Relaxed point defects in MgCoPt2 (P4/mmm)

Each is one defect in a periodic cell, named by the atoms that it adds and removes. Nearby atoms may have rearranged, and its site needn't be the most stable one. Unless it was free, the lattice is the bulk crystal's, which may come from another functional.

One Mg vacancy (Co16Mg15Pt32), relaxed in r2SCAN:
63
Lattice="-7.9962 0 7.2087 0 7.9962 7.2087 -15.9924 15.9924 14.4173" pbc="T T T"
Mg -3.998 0 3.604
Mg -3.998 3.998 3.604
Mg 0 3.998 3.604
Pt -4.005 1.997 5.409
Pt -5.999 3.991 5.409
Pt -1.997 4.005 5.409
Pt -3.991 5.999 5.409
Co -6.034 1.962 7.209
Mg -7.996 3.983 7.209
Mg -3.998 3.998 7.209
Co -5.992 5.992 7.209
Co -1.962 6.034 7.209
Mg -7.996 7.996 7.209
Mg -3.983 7.996 7.209
Pt -7.996 5.992 9
Pt -5.992 7.996 9
Co -9.988 6.004 10.814
Co -6.005 6.005 10.814
Mg -11.994 7.996 10.813
Mg -7.996 7.996 10.792
Co -9.988 9.988 10.814
Co -6.004 9.988 10.814
Mg -11.994 11.994 10.813
Mg -7.996 11.994 10.813
Pt -7.996 6.044 12.644
Pt -13.988 7.996 12.626
Pt -9.949 7.996 12.644
Pt -6.044 7.996 12.644
Pt -7.996 9.949 12.644
Pt -11.987 9.993 12.618
Pt -13.995 12.001 12.618
Pt -9.993 11.987 12.618
Pt -12.001 13.995 12.618
Pt -7.996 13.988 12.626
Co -13.988 10 14.417
Co -9.958 9.958 14.417
Mg -15.992 12.01 14.417
Mg -11.994 11.994 14.417
Co -14.031 14.031 14.417
Co -10 13.988 14.417
Mg -12.01 15.992 14.417
Pt -15.992 10.001 16.209
Pt -11.987 9.993 16.217
Pt -17.989 12.001 16.217
Pt -13.995 12.001 16.217
Pt -9.993 11.987 16.217
Pt -15.992 14.04 16.191
Pt -12.001 13.995 16.217
Pt -17.945 15.992 16.191
Pt -14.04 15.992 16.191
Pt -10.001 15.992 16.209
Pt -15.992 17.945 16.191
Pt -12.001 17.989 16.217
Co -17.984 14.001 18.02
Co -14.001 14.001 18.02
Mg -15.992 15.992 18.043
Co -17.984 17.984 18.02
Co -14.001 17.984 18.02
Pt -17.997 15.992 19.835
Pt -15.992 17.997 19.835
Co -17.997 17.997 21.626
Pt -21.992 19.984 23.426
Pt -19.984 21.992 23.426
